Relaxed structures: amorphous SiO2/HfO2 with an oxide layer of 50% Be and 50% Sc

Each slab has the added oxide between SiO2 below and HfO2 above. Learned potentials melted, quenched and relaxed it. DFT then relaxed only its middle, for up to 12 steps.

A slab (Be4Hf24O106Sc4Si24), relaxed in r2SCAN:
162
Lattice="10.5 0 0 0 10.5 0 0 0 29" pbc="T T F"
O 4.485 0.013 5.197
O 4.401 7.62 5.259
O 4.502 2.638 5.743
O 2.312 8.982 5.837
Si 3.951 9.093 5.795
O 3.802 5.15 5.939
Si 5.057 1.201 6.194
O 6.688 1.162 6.359
Si 4.222 6.594 6.54
O 2.048 3.235 6.571
Si 3.596 3.694 6.587
O 0.42 6.954 6.973
Si 1.615 8.083 7.046
O 8.996 0.065 7.245
O 10.227 4.294 7.196
O 5.656 6.439 7.282
O 4.698 9.013 7.259
O 8.428 6.353 7.472
O 2.917 7.122 7.455
Si 7.608 0.792 7.674
O 4.47 0.941 7.711
Si 0.862 3.185 7.671
Si 9.959 5.845 7.712
O 0.916 9.347 7.847
O 0.477 1.61 7.854
Si 10.395 0.1 8.108
O 4.059 3.789 8.135
Si 6.963 6.134 8.174
Si 5.059 10.08 8.407
O 8.03 2.126 8.546
O 6.933 4.547 8.465
O 6.671 10.283 8.573
O 1.39 3.783 9.098
O 10.281 5.776 9.345
Si 7.143 3.237 9.377
O 6.924 6.987 9.607
O 10.141 0.003 9.677
O 5.692 2.592 9.689
Si 4.209 3.267 9.677
O 4.386 9.698 9.791
Si 0.71 4.731 10.227
O 3.252 2.197 10.425
O 4.237 4.769 10.371
O 8.033 0.907 10.849
O 7.773 3.712 10.777
O 3.448 7.481 10.791
O 8.537 8.776 10.766
Si 9.182 10.254 10.915
Si 7.495 7.563 11.008
Si 3.55 9.075 11.02
O 1.847 5.521 11.082
Si 3.422 5.887 11.192
O 2.217 10.001 11.236
Be 2.638 1.167 11.326
O 10.484 3.755 11.3
O 8.306 6.383 11.862
O 6.348 7.981 12.106
O 10.15 0.106 12.209
Si 7.236 1.33 12.191
O 4.341 9.482 12.371
O 6.048 2.358 12.455
Sc 7.569 4.15 12.629
O 4.214 5.791 12.618
Be 1.254 10.225 12.607
O 1.865 1.35 12.725
Hf 0.06 2.381 12.751
O 6.937 10.369 12.765
Si 5.805 9.263 12.988
O 8.43 2.1 13.051
Si 8.937 6.906 13.318
O 10.467 6.279 13.404
O 8.891 8.462 13.531
O 1.321 3.739 13.924
O 9.397 3.958 14.023
O 1.096 9.354 14.04
Be 5.72 2.423 14.083
Si 3.967 6.01 14.189
O 6.377 3.955 14.275
Si 0.228 4.896 14.289
O 2.636 6.868 14.305
O 8.005 6.119 14.364
O 10.416 1.429 14.526
O 4.342 1.584 14.549
O 5.54 9.473 14.579
Sc 9.707 9.907 14.592
Sc 2.449 1.942 14.847
O 3.773 4.543 14.89
O 5.23 6.689 15.02
O 6.721 1.487 15.077
Be 5.391 0.617 15.34
Hf 8.582 2.268 15.28
Hf 1.226 7.773 15.323
Hf 6.775 5.324 15.686
O 0.381 5.625 15.736
O 9.908 8.416 16.183
O 9.021 0.552 16.327
Sc 5.346 8.515 16.297
O 7.796 3.718 16.534
Si 3.77 4.353 16.51
O 1.843 0.802 16.568
O 3.304 2.826 16.715
O 10.265 2.916 16.807
O 2.432 8.241 16.752
O 4.84 0.094 16.952
O 5.249 4.767 17.033
O 2.597 5.294 17.091
O 7.071 9.244 17.15
O 7.419 6.491 17.371
Hf 0.05 0.897 17.579
Hf 0.565 4.659 17.61
O 4.858 7.545 17.928
Hf 8.639 8.225 17.874
Hf 3.333 1.18 17.997
Hf 2.845 7.056 18.341
Hf 8.114 3.266 18.437
O 0.877 6.46 18.646
O 9.919 9.725 18.705
O 6.761 1.618 18.758
O 9.429 4.786 18.819
Hf 5.889 5.962 18.808
Hf 6.139 10.218 18.815
O 9.522 1.926 19.026
O 1.468 3.674 19.112
O 3.993 5.517 19.238
O 1.658 0.93 19.259
O 4.081 2.598 19.365
O 6.627 4.106 19.391
O 7.112 8.556 19.53
O 4.222 0.05 19.557
O 9.319 7.54 19.842
O 3.102 8.066 19.971
Hf 0.388 2.436 20.438
Hf 3.102 4.14 20.425
Hf 5.751 2.373 20.593
Hf 0.004 5.951 20.579
O 6.258 6.327 20.732
Hf 10.334 9.324 20.744
O 6.549 0.316 20.856
O 2.004 5.686 21.001
Hf 2.907 0.595 21.236
O 10.097 4.02 21.282
Hf 7.77 7.638 21.318
O 10.056 0.852 21.379
O 2.155 2.523 21.409
O 4.789 4.147 21.51
O 1.622 9.65 21.54
O 7.577 2.727 21.574
O 0.535 7.561 21.788
Hf 2.627 7.719 21.791
O 8.712 9.318 21.935
O 8.833 6.06 22.024
O 4.624 1.338 22.06
Hf 8.345 0.976 22.494
Hf 5.431 5.861 22.533
O 3.744 9.452 22.492
Hf 5.663 9.903 22.473
O 6.229 7.931 22.644
Hf 8.47 4.103 22.709
O 3.677 6.592 23.036
O 6.815 4.862 23.508
O 9.068 2.447 23.613
O 6.903 0.284 23.664

A slab (Be4Hf24O106Sc4Si24), relaxed in r2SCAN:
162
Lattice="10.5 0 0 0 10.5 0 0 0 28" pbc="T T F"
O 0.985 2.749 5.273
O 1.237 5.369 5.399
O 4.037 5.784 5.471
O 2.121 0.061 5.647
O 10.129 0.573 5.648
O 2.299 7.861 5.625
O 9.185 4.072 5.855
Si 2.515 6.272 5.948
Si 1.067 1.28 5.982
O 7.373 2.01 6.035
Si 0.334 4.105 5.97
O 6.572 4.59 5.958
O 6.233 7.219 6.018
O 8.583 8.67 5.952
Si 5.492 5.781 6.285
Si 7.741 3.559 6.486
Si 1.964 9.177 6.522
O 6.373 9.893 6.492
Si 9.562 9.841 6.56
Si 7.108 8.425 6.651
Si 7.122 0.737 7.05
O 0.416 9.106 7.072
O 8.574 0.166 7.577
O 1.441 1.63 7.551
O 0.587 4.054 7.571
O 2.531 6.176 7.565
O 5.068 5.57 7.845
O 2.905 9.26 7.848
O 7.752 3.458 8.142
O 3.155 3.699 8.115
O 7.347 8.009 8.211
O 6.284 1.317 8.306
Si 1.657 3.068 8.287
Si 3.575 5.255 8.399
Si 7.19 2.383 9.234
Si 2.359 9.032 9.345
O 1.196 7.971 9.675
Si 7.563 8.005 9.818
O 1.774 10.496 9.842
O 1.276 3.225 9.887
O 3.508 5.591 9.935
O 9.14 7.778 10.018
O 8.293 1.699 10.195
O 6.205 3.174 10.245
O 3.636 8.629 10.245
O 0.237 5.62 10.267
O 7.023 9.431 10.435
Si 0.06 7.203 10.562
O 6.781 6.896 10.713
Si 0.912 4.368 11.031
O 3.89 3.16 11.222
O 5.447 0.894 11.328
Si 3.702 4.792 11.318
Si 1.345 0.091 11.372
Si 5.342 2.508 11.432
Si 6.179 9.996 11.716
O 10.364 9.974 11.695
Sc 8.831 0.858 11.861
O 2.211 4.832 11.943
O 5.069 5.376 11.929
Si 3.592 8.563 11.87
Si 6.554 6.043 12.077
O 1.363 1.439 12.22
O 10.473 3.806 12.209
O 0.131 7.454 12.153
O 2.522 9.818 12.243
O 5.078 9.005 12.309
O 7.705 4.983 12.363
O 3.065 7.246 12.535
Be 10.158 8.745 12.739
O 7.359 10.26 12.825
O 5.82 2.893 12.934
Be 0.464 2.504 13.012
O 9.378 1.994 13.323
O 6.501 6.964 13.474
Sc 8.84 3.939 13.565
Hf 2.132 0.487 14.137
O 9.445 9.132 14.055
Be 7.906 9.471 14.152
O 1.408 2.599 14.309
Si 5.617 3.659 14.353
Sc 2.266 7.012 14.38
O 4.995 5.146 14.507
O 1.75 8.938 14.536
O 3.953 0.328 14.622
Si 5.518 6.683 14.74
O 7.142 3.599 14.925
O 4.278 7.717 14.863
O 4.537 2.779 15.174
Be 4.899 1.216 15.309
O 0.487 6.855 15.315
O 7.182 9.198 15.407
O 0.685 0.482 15.53
O 9.656 4.136 15.453
Hf 0.117 8.941 15.763
Hf 0.57 2.64 16.078
O 6.027 6.706 16.321
O 2.788 6.42 16.467
O 5.666 1.258 16.65
O 9.253 1.851 16.73
O 9.227 7.73 16.764
O 2.405 1.945 16.896
Hf 7.843 3.33 16.854
Hf 10.107 5.848 16.913
Hf 3.962 8.03 16.904
Hf 7.345 8.208 17.117
O 1.095 4.345 17.198
Hf 4.242 2.809 17.298
O 2.681 9.403 17.274
O 5.99 3.876 17.395
O 8.465 4.94 17.645
O 5.455 9.097 17.69
O 0.206 9.854 17.757
Hf 2.046 0.472 18.264
Hf 2.333 5.607 18.276
O 7.796 9.825 18.259
Hf 6.016 0.342 18.373
Hf 9.315 0.638 18.353
Sc 5.801 5.633 18.402
O 3.782 4.25 18.511
O 0.602 6.618 18.542
O 7.509 1.862 18.693
O 4.034 6.925 18.685
O 4.075 1.356 18.76
O 0.513 1.72 18.82
O 7.171 7.015 18.784
O 2.242 0.474 20.435
O 5.751 0.477 20.433
O 9.252 0.477 20.429
O 2.24 5.726 20.437
O 5.75 5.731 20.433
O 9.247 5.73 20.44
O 2.245 2.998 20.635
O 5.748 3.002 20.625
O 9.246 3.004 20.627
O 2.255 8.251 20.632
O 5.754 8.254 20.624
O 9.257 8.252 20.632
Hf 0.494 1.884 20.918
Hf 3.998 1.886 20.921
Hf 7.499 1.886 20.914
Hf 0.504 7.135 20.925
Hf 4.004 7.137 20.919
Hf 7.504 7.137 20.92
Hf 2.246 4.469 22.02
Hf 5.749 4.471 22.014
Hf 9.246 4.47 22.02
Hf 2.255 9.72 22.021
Hf 5.757 9.719 22.015
Hf 9.257 9.722 22.016
O 0.498 0.509 22.39
O 4.001 0.511 22.389
O 7.508 0.511 22.384
O 0.492 3.318 22.447
O 4 3.322 22.445
O 7.496 3.32 22.443
O 0.498 5.759 22.397
O 3.997 5.761 22.387
O 7.495 5.763 22.392
O 4.01 8.569 22.447
O 7.504 8.57 22.445
O 0.509 8.567 22.453

A slab (Be4Hf24O106Sc4Si24), relaxed in r2SCAN:
162
Lattice="10.5 0 0 0 10.5 0 0 0 28" pbc="T T F"
O 5.09 1.649 5.346
O 3.092 10.142 5.329
O 2.459 2.173 5.362
O 7.808 2.2 5.611
O 2.63 7.328 5.636
Si 3.602 1.123 5.832
O 10.441 2.784 5.926
O 6.095 4.151 5.873
O 2.141 4.635 6.019
O 9.418 0.23 6.09
Si 6.279 2.517 6.063
O 0.182 6.115 6.082
Si 3.26 8.761 6.179
Si 1.507 3.139 6.258
Si 9.194 1.832 6.388
Si 1.749 6.162 6.412
O 4.846 8.746 6.403
O 8.343 5.433 6.519
O 9.32 8.074 6.646
O 6.265 6.781 6.818
Si 6.777 5.261 6.863
O 7.219 9.412 6.941
Si 9.443 6.507 7.018
Si 8.832 9.543 7.042
Si 6.088 8.315 7.309
O 3.617 1.126 7.462
O 6.202 2.205 7.662
O 2.619 8.9 7.657
O 1.699 2.822 7.853
O 8.988 1.961 8.012
O 1.749 6.509 8.019
O 6.53 4.688 8.363
Si 3.077 2.262 8.489
O 9.324 9.931 8.541
O 4.138 3.494 8.59
O 9.465 6.393 8.649
Si 5.746 3.326 8.74
Si 2.61 7.685 8.731
O 5.972 8.357 8.941
O 3.969 6.852 9.045
Si 9.363 0.932 9.204
O 2.769 1.634 9.925
O 0.302 0.824 10.001
Si 5.025 7.636 10.027
O 1.834 8.144 10.042
O 5.94 2.992 10.31
Si 9.572 6.574 10.265
O 8.267 0.943 10.374
O 8.071 6.212 10.798
Si 1.623 1.064 10.892
O 0.048 5.406 10.874
O 9.852 8.03 10.908
O 4.203 8.77 10.851
O 5.645 6.685 11.177
Si 2.66 8.679 11.305
O 9.604 2.904 11.443
Sc 8.824 9.677 11.379
O 7.194 8.718 11.532
O 2.205 10.188 11.613
Be 8.444 1.9 11.723
Si 7.121 7.132 11.705
Si 5.485 2.844 11.883
Si 10.199 4.264 11.992
O 4.551 1.551 12.177
O 1.569 1.81 12.289
O 4.671 4.101 12.543
O 6.961 2.473 12.582
O 2.413 7.792 12.608
O 8.674 0.618 12.812
O 9.004 4.832 12.948
O 1.006 4.138 13.009
O 7.505 6.92 13.323
Sc 3.213 0.955 13.373
Be 1.125 2.591 13.616
Sc 3.019 4.451 13.587
Si 8.788 6.101 13.847
O 5.825 10.349 13.959
Hf 7.278 1.152 14.131
O 0.374 9.59 14.116
O 10.319 6.754 14.196
O 2.707 2.656 14.29
Hf 1.551 7.992 14.348
O 0.064 1.826 14.497
O 2.668 6.205 14.856
O 3.065 9.639 14.879
Si 10.284 0.338 14.975
Sc 5.138 9.171 15.294
O 8.684 0.006 15.381
O 8.673 5.579 15.394
Be 10.253 5.761 15.456
O 7.275 2.433 15.727
O 0.608 0.205 16.461
O 0.672 5.188 16.473
O 5.891 0.079 16.591
O 1.271 7.955 16.581
O 6.456 7.97 16.647
O 3.829 8.041 16.699
O 6.149 4.883 16.761
O 8.918 7.949 16.81
Hf 2.597 6.159 16.902
Hf 2.554 9.738 17.003
O 3.199 1.158 17.105
O 3.195 4.207 17.1
Hf 7.674 6.149 17.14
Hf 7.836 9.656 17.144
Si 7.739 2.659 17.237
O 8.691 3.952 17.563
O 8.661 1.353 17.672
Be 2.91 2.686 17.656
Hf 10.396 7.916 18.219
Hf 10.494 0.823 18.304
Hf 4.982 0.895 18.293
Hf 4.977 4.452 18.272
Hf 0.008 4.566 18.271
Hf 5.16 7.956 18.319
O 6.55 2.618 18.417
O 4.019 6.245 18.442
O 1.068 2.686 18.52
O 9.284 6.19 18.504
O 9.316 9.642 18.573
O 3.968 9.665 18.573
O 1.332 6.211 18.703
O 1.32 9.693 18.71
O 4.036 2.665 18.786
O 6.559 6.331 18.832
O 6.579 9.653 18.806
O 5.42 0.948 20.406
O 0.17 0.953 20.394
O 0.165 4.448 20.395
O 5.415 4.443 20.408
O 5.417 7.939 20.408
O 0.168 7.95 20.396
O 2.699 0.947 20.59
O 7.948 0.946 20.6
O 7.942 4.443 20.608
O 2.695 4.452 20.592
O 7.945 7.945 20.603
O 2.697 7.95 20.592
Hf 1.582 2.699 20.873
Hf 6.831 2.693 20.895
Hf 1.581 6.2 20.876
Hf 6.831 6.194 20.894
Hf 1.582 9.7 20.876
Hf 6.834 9.695 20.89
Hf 4.165 0.946 21.987
Hf 9.423 0.947 21.985
Hf 4.164 4.447 21.988
Hf 9.423 4.444 21.987
Hf 4.164 7.946 21.988
Hf 9.421 7.946 21.986
O 0.218 2.699 22.352
O 3.018 2.699 22.403
O 5.461 2.693 22.367
O 8.275 2.693 22.42
O 0.217 6.197 22.353
O 3.018 6.2 22.408
O 5.462 6.192 22.367
O 8.277 6.197 22.416
O 0.216 9.701 22.351
O 3.018 9.698 22.411
O 5.46 9.696 22.357
O 8.275 9.697 22.416

A slab (Be4Hf24O106Sc4Si24), relaxed in r2SCAN:
162
Lattice="10.5 0 0 0 10.5 0 0 0 28" pbc="T T F"
O 4.387 8.602 5.129
O 2.157 7.042 5.269
O 7.006 9.18 5.294
O 1.742 9.541 5.347
O 4.971 0.527 5.54
O 9.665 8.575 5.557
Si 2.89 8.423 5.705
Si 5.517 9.542 5.846
O 10.315 5.756 5.949
O 5.868 2.868 5.984
O 2.182 4.626 6.009
O 10.125 0.453 6.077
O 7.888 6.806 6.053
Si 8.16 8.385 6.128
O 8.047 4.34 6.153
Si 1.388 6 6.247
Si 0.329 9.527 6.167
O 3.144 2.26 6.292
Si 4.702 1.822 6.451
O 0.4 2.81 6.468
Si 8.85 5.644 6.618
Si 1.938 3.24 6.772
Si 7.188 3.207 6.875
Si 9.874 1.693 7.049
O 8.286 2.009 7.031
O 3.113 8.473 7.322
O 5.635 9.435 7.459
O 8.072 8.752 7.722
O 0.643 9.047 7.705
O 1.496 6.551 7.778
O 4.987 1.571 8.043
O 8.966 5.626 8.241
Si 1.843 8.073 8.246
O 6.578 3.609 8.345
O 1.97 3.516 8.357
O 10.328 1.296 8.534
Si 6.776 9.222 8.586
Si 5.481 2.686 9.128
O 7.16 0.153 9.196
O 4.194 3.489 9.663
O 6.171 8.231 9.691
Si 2.626 3.126 9.751
Si 9.017 5.221 9.79
O 2.184 8.299 9.793
O 2.167 1.575 9.91
Si 0.584 1.115 9.999
O 8.71 3.646 10.121
O 0.023 5.554 10.331
O 5.993 2.034 10.542
O 7.923 6.088 10.558
O 0.337 10.209 10.626
Si 6.891 0.673 10.676
O 2.13 4.067 11.001
O 8.756 8.601 10.958
O 0.092 2.248 11.182
Si 5.769 8.505 11.241
O 8.301 1.153 11.261
Si 9.013 2.611 11.327
Si 2.654 8.061 11.316
O 4.244 8.074 11.42
Si 1.129 5.334 11.463
Be 9.859 9.469 11.535
O 6.032 10.1 11.511
Si 8.181 7.279 11.638
O 2.029 6.639 11.732
O 6.677 7.624 12.231
O 2.242 9.149 12.488
O 2.969 1.634 12.582
O 8.559 3.181 12.762
O 9.12 6.655 12.767
O 0.677 4.732 12.877
O 10.142 9.334 13.075
Be 2.974 0.182 13.249
Hf 1.825 3.15 13.251
Sc 4.783 2.144 13.379
O 4.447 0.031 13.745
Si 1.075 9.23 13.722
O 6.792 1.295 13.82
O 3.557 3.854 13.842
Si 7.595 2.714 13.992
O 6.307 3.713 14.056
Be 9.221 6.926 14.16
O 1.719 0.112 14.332
O 1.207 8.005 14.8
O 0.911 2.731 14.965
O 8.64 2.624 15.237
Sc 4.871 4.634 15.204
Hf 5.654 0.188 15.302
O 4.714 1.909 15.519
Be 10.073 3.228 15.544
O 8.82 6.879 15.533
O 5.148 6.515 15.555
Sc 1.554 1.128 16.228
O 4.606 9.648 16.675
O 7.027 0.744 16.763
Hf 1.325 8.013 16.788
O 9.861 3.835 16.935
O 3.74 4.236 16.875
O 2.132 9.798 16.859
O 10.042 9.046 17.015
Hf 4.969 7.641 17.116
O 6.621 3.474 17.188
O 6.854 8.478 17.168
O 10.326 1.229 17.295
Hf 8.664 7.584 17.308
Hf 8.376 2.268 17.391
Sc 4.665 2.443 17.535
O 2.963 7.011 17.566
O 2.823 1.541 17.755
O 0.152 6.627 17.768
O 8.239 6.01 18.456
O 5.267 6.176 18.476
Hf 3.344 10.225 18.522
Hf 10.14 4.898 18.572
Hf 3.322 5.166 18.559
Hf 6.675 10.137 18.556
Hf 6.682 4.782 18.704
Hf 10.074 10.232 18.659
O 5.112 0.91 18.764
O 8.335 0.897 18.893
O 1.521 4.259 18.998
O 8.473 3.571 19.111
O 4.921 8.876 19.093
O 8.513 8.896 19.111
O 1.43 9.247 19.131
O 4.836 3.756 19.17
O 3.202 4.917 20.766
O 6.704 4.914 20.765
O 10.201 4.917 20.764
O 3.208 10.162 20.761
O 6.703 10.166 20.763
O 10.209 10.168 20.76
O 3.205 2.389 20.952
O 6.7 2.388 20.956
O 10.202 2.391 20.958
O 3.203 7.638 20.962
O 6.707 7.636 20.953
O 10.199 7.64 20.959
Hf 1.453 3.506 21.244
Hf 4.952 3.508 21.247
Hf 8.451 3.506 21.247
Hf 1.452 8.754 21.244
Hf 4.955 8.754 21.245
Hf 8.452 8.756 21.244
Hf 3.205 0.918 22.343
Hf 6.701 0.921 22.347
Hf 10.204 0.919 22.345
Hf 6.703 6.17 22.349
Hf 10.198 6.168 22.35
Hf 3.2 6.168 22.352
O 1.45 4.872 22.72
O 4.949 4.876 22.721
O 8.45 4.876 22.72
O 1.457 10.123 22.715
O 4.956 10.126 22.718
O 8.456 10.129 22.712
O 1.456 2.064 22.768
O 4.95 2.069 22.774
O 8.45 2.069 22.774
O 1.446 7.315 22.774
O 4.955 7.317 22.772
O 8.448 7.32 22.779

A slab (Be4Hf24O106Sc4Si24), relaxed in r2SCAN:
162
Lattice="10.5 0 0 0 10.5 0 0 0 28" pbc="T T F"
O 2.104 0.169 5.214
O 1.002 2.716 5.152
O 2.278 7.878 5.173
O 9.487 4.816 5.269
O 1.642 5.239 5.28
O 3.65 2.209 5.417
O 10.461 9.365 5.476
Si 0.465 4.179 5.694
Si 2.14 1.703 5.766
Si 1.547 9.244 5.755
O 7.857 9.764 5.822
O 6.905 5.936 5.917
O 4.192 6.049 5.859
Si 2.596 6.413 5.878
O 9.032 7.354 5.86
O 5.622 3.816 6.016
Si 8.516 5.862 6.13
O 6.033 1.217 6.189
Si 9.152 8.893 6.288
Si 4.952 2.414 6.364
Si 5.515 5.344 6.531
Si 6.982 0.121 6.891
O 0.287 3.91 7.284
O 2.01 1.713 7.403
O 2.138 6.531 7.433
O 1.738 9.137 7.359
O 8.753 5.523 7.694
O 6.092 9.52 7.721
O 8.085 0.843 7.874
O 4.447 2.524 7.915
O 9.304 9.105 7.923
O 5.449 5.414 8.167
O 3.814 0.083 8.283
Si 2.284 7.912 8.256
Si 3.244 1.565 8.445
Si 9.769 4.477 8.384
O 3.886 8.082 8.504
Si 4.805 9.402 8.692
Si 8.893 10.346 8.915
O 9.1 3.404 9.367
O 0.194 5.367 9.375
O 1.39 7.768 9.59
O 10.241 0.21 9.782
Si 5.597 5.343 9.752
O 2.788 1.857 9.925
O 7.051 4.804 10.086
O 7.771 10.235 10.109
O 4.458 4.319 10.306
Si 0.966 6.37 10.306
O 5.136 9.324 10.291
O 5.445 6.765 10.48
Si 8.091 3.716 10.629
O 7.318 2.303 10.78
O 2.349 5.775 10.858
Si 7.642 0.829 11.311
Si 10.466 0.227 11.416
Si 3.374 4.696 11.44
Si 5.467 8.111 11.377
Si 2.582 1.879 11.513
O 10.497 6.741 11.566
O 1.167 1.204 11.834
O 2.539 3.421 11.962
O 8.684 4.281 11.997
O 9.079 0.759 12.078
O 6.905 8.447 12.069
O 0.358 9.298 12.069
O 3.815 1.157 12.256
O 6.43 0.608 12.38
O 4.19 5.308 12.694
Si 0.494 7.83 12.693
O 4.519 7.999 12.712
Si 5.12 1.299 13.199
O 1.905 7.331 13.287
Sc 9.058 5.577 13.427
Be 3.543 6.86 13.366
Be 5.137 4.437 13.588
O 5.352 2.846 13.658
Hf 6.503 9.285 13.843
O 9.925 7.5 13.882
O 0.099 4.741 14.3
O 5.149 0.223 14.394
O 8.156 9.999 14.739
O 5.765 5.086 14.828
O 3.276 6.097 14.846
O 6.851 7.71 14.888
O 8.11 2.838 15.226
Hf 1.349 6.133 15.169
O 8.431 5.543 15.375
Be 4.342 5.296 15.678
Sc 9.36 8.511 15.711
Sc 6.094 3.172 15.788
Sc 8.377 1.031 16.019
Hf 9.626 4.007 16.094
O 0.7 7.606 16.288
O 4.254 3.834 16.407
Hf 6.779 6.45 16.351
O 1.045 4.775 16.668
O 6.54 1.456 16.876
O 9.89 2.098 16.922
O 4.725 6.278 16.861
O 10.091 9.889 16.875
O 8.585 7.536 17.334
O 6.638 4.55 17.394
O 6.109 8.093 17.576
O 9.304 4.81 17.959
O 2.702 8.828 18.091
Hf 0.804 8.556 18.159
Hf 4.348 4.5 18.312
Be 9.258 6.397 18.39
Hf 4.209 7.58 18.359
O 2.864 6.017 18.572
O 2.774 3.457 18.716
O 8.101 10.384 18.657
Hf 9.842 1.271 18.765
Hf 1.263 4.661 18.759
Hf 6.477 1.163 18.87
Hf 7.377 8.451 19.009
O 8.137 2.448 19.081
Hf 7.584 4.42 19.14
O 0.196 6.716 19.061
O 5.595 3.07 19.322
O 0.215 2.951 19.421
O 5.302 6.241 19.443
O 8.021 6.445 19.387
O 5.639 9.842 19.375
O 0.17 10.011 19.403
O 1.494 1.194 21.028
O 6.741 1.19 21.016
O 1.497 4.691 21.034
O 6.744 4.697 21.018
O 1.494 8.187 21.027
O 6.742 8.188 21.022
O 4.214 1.182 21.216
O 9.47 1.192 21.217
O 4.22 4.685 21.225
O 9.471 4.689 21.222
O 4.218 8.183 21.222
O 9.469 8.19 21.216
Hf 0.088 2.941 21.516
Hf 5.331 2.934 21.5
Hf 0.088 6.44 21.513
Hf 5.337 6.435 21.51
Hf 0.085 9.939 21.507
Hf 5.332 9.935 21.505
Hf 2.75 1.182 22.612
Hf 7.997 1.189 22.601
Hf 2.753 4.682 22.618
Hf 7.998 4.689 22.605
Hf 2.75 8.181 22.613
Hf 8.001 8.189 22.604
O 1.458 2.934 22.991
O 3.902 2.929 23.035
O 6.706 2.942 22.967
O 9.146 2.938 23.037
O 1.458 6.441 22.99
O 3.902 6.431 23.04
O 6.707 6.44 22.983
O 9.147 6.441 23.031
O 1.458 9.939 22.979
O 3.901 9.931 23.038
O 6.706 9.945 22.974
O 9.147 9.939 23.03

A slab (Be4Hf24O106Sc4Si24), relaxed in r2SCAN:
162
Lattice="10.5 0 0 0 10.5 0 0 0 28" pbc="T T F"
O 3.56 4.599 5.101
O 1.228 3.155 5.303
O 5.62 2.829 5.427
O 6.222 5.467 5.355
O 1.014 5.761 5.454
O 0.452 0.403 5.698
Si 5.069 4.354 5.747
O 6.392 0.08 5.812
Si 2.032 4.522 5.752
O 8.871 6.285 5.768
O 6.923 8.059 5.876
O 0.21 8.219 5.958
Si 7.275 6.494 6.11
Si 0.953 1.858 6.264
Si 10.4 6.647 6.255
Si 6.131 1.59 6.379
Si 10.399 9.663 6.631
Si 7.186 9.444 6.691
O 8.786 9.761 6.801
O 2.431 1.623 6.874
O 7.603 1.926 6.938
O 10.278 2.245 7.319
O 4.848 4.446 7.354
O 2.263 4.556 7.364
O 5.017 1.381 7.532
O 8.531 4.134 7.694
O 7.056 6.276 7.701
Si 8.781 2.547 7.826
O 0.083 6.417 7.865
Si 3.51 1.493 8.066
O 0.661 9.747 8.076
O 6.623 9.384 8.226
Si 3.548 4.322 8.323
Si 7.683 5.137 8.632
O 3.064 0.186 8.875
O 3.448 2.837 8.971
Si 1.496 10.357 9.306
O 8.645 2.143 9.361
O 3.599 5.448 9.446
Si 10.441 5.89 9.4
O 8.852 5.802 9.587
O 6.642 4.614 9.754
Si 7.061 9.493 9.783
O 0.459 0.981 9.853
O 8.566 10.103 9.859
O 0.629 4.486 9.974
Si 9.351 0.981 10.235
O 0.629 6.992 10.364
O 7.064 8.03 10.492
O 1.649 9.372 10.555
O 5.972 10.409 10.569
Si 3.626 5.83 11.007
O 3.168 7.37 11.148
Si 1.651 7.914 11.18
Si 6.501 4.847 11.378
Si 1.146 4.153 11.503
O 3.94 1.337 11.57
O 5.092 5.663 11.617
O 9.245 1.302 11.777
O 1.63 2.616 11.829
O 2.51 4.984 11.811
Si 5.092 0.234 11.884
Si 7.59 7.521 11.949
O 7.637 5.871 12.002
O 6.506 3.474 12.14
O 9.109 8.072 12.115
O 10.492 4.549 12.576
O 4.459 9.425 12.609
Si 2.892 1.999 12.796
Be 5.589 2.512 12.778
O 1.209 8.072 12.754
Sc 0.161 1.006 13.023
O 6.029 0.986 13.032
O 6.648 8.006 13.146
O 2.195 0.532 13.187
Be 5.178 8.228 13.272
Si 10.149 8.317 13.335
O 4.216 2.77 13.475
O 10.124 9.81 13.864
Hf 9.558 5.206 14.174
Sc 2.893 9.446 14.177
O 2.079 2.707 14.325
O 9.852 7.108 14.373
O 4.23 7.709 14.419
O 10.008 2.166 14.543
Be 0.724 3.041 14.821
O 7.848 4.542 14.836
Sc 6.104 0.711 15.09
O 4.232 0.002 15.359
O 0.436 4.433 15.443
O 4.66 4.799 15.421
O 8.032 0.429 15.547
Be 9.246 1.343 15.54
Sc 3.696 3.044 15.5
O 1.719 9.342 15.747
O 5.695 2.487 15.893
Hf 4.356 6.611 16.007
Hf 6.72 4.172 16.32
O 2.527 6.499 16.888
O 2.521 1.21 16.982
O 9.845 1.214 16.999
O 6.154 6.072 16.971
O 9.772 6.126 17.097
Hf 0.964 10.295 17.236
O 6.091 10.481 17.171
O 2.765 3.807 17.281
Hf 1.012 5.118 17.271
Hf 4.123 10.316 17.407
Hf 8.048 10.28 17.508
O 8.071 3.436 17.611
O 4.556 8.207 17.57
O 9.91 9.121 17.778
O 7.575 8.445 18.188
O 2.393 9.373 18.378
Hf 9.438 2.445 18.646
O 0.574 3.667 18.589
Hf 9.405 7.316 18.561
Hf 2.432 2.351 18.661
Hf 6.153 7.141 18.67
Hf 2.748 7.477 18.697
O 4.072 1.098 19.023
O 0.926 6.514 19.044
O 8.11 0.928 19.102
O 0.826 1.113 19.105
O 7.831 6.154 19.204
O 4.316 6.292 19.203
O 2.572 2.274 20.795
O 6.075 2.277 20.792
O 9.566 2.28 20.796
O 2.588 7.523 20.788
O 6.082 7.527 20.788
O 9.574 7.528 20.795
O 2.58 4.996 20.988
O 6.081 4.998 20.991
O 9.58 5.002 20.998
O 2.577 10.248 20.984
O 6.081 10.251 20.983
O 9.579 10.25 20.987
Hf 0.828 0.864 21.278
Hf 4.329 0.865 21.273
Hf 7.829 0.869 21.276
Hf 0.833 6.111 21.278
Hf 4.332 6.114 21.275
Hf 7.829 6.117 21.28
Hf 2.578 3.528 22.381
Hf 6.077 3.528 22.381
Hf 9.576 3.529 22.385
Hf 2.583 8.776 22.373
Hf 6.081 8.779 22.373
Hf 9.58 8.781 22.378
O 4.327 2.234 22.748
O 0.837 7.482 22.745
O 4.336 7.485 22.746
O 0.822 2.232 22.751
O 7.821 2.236 22.753
O 0.832 4.674 22.81
O 4.326 4.677 22.806
O 7.827 4.679 22.81
O 7.826 7.487 22.752
O 0.83 9.923 22.804
O 4.33 9.927 22.798
O 7.832 9.93 22.801
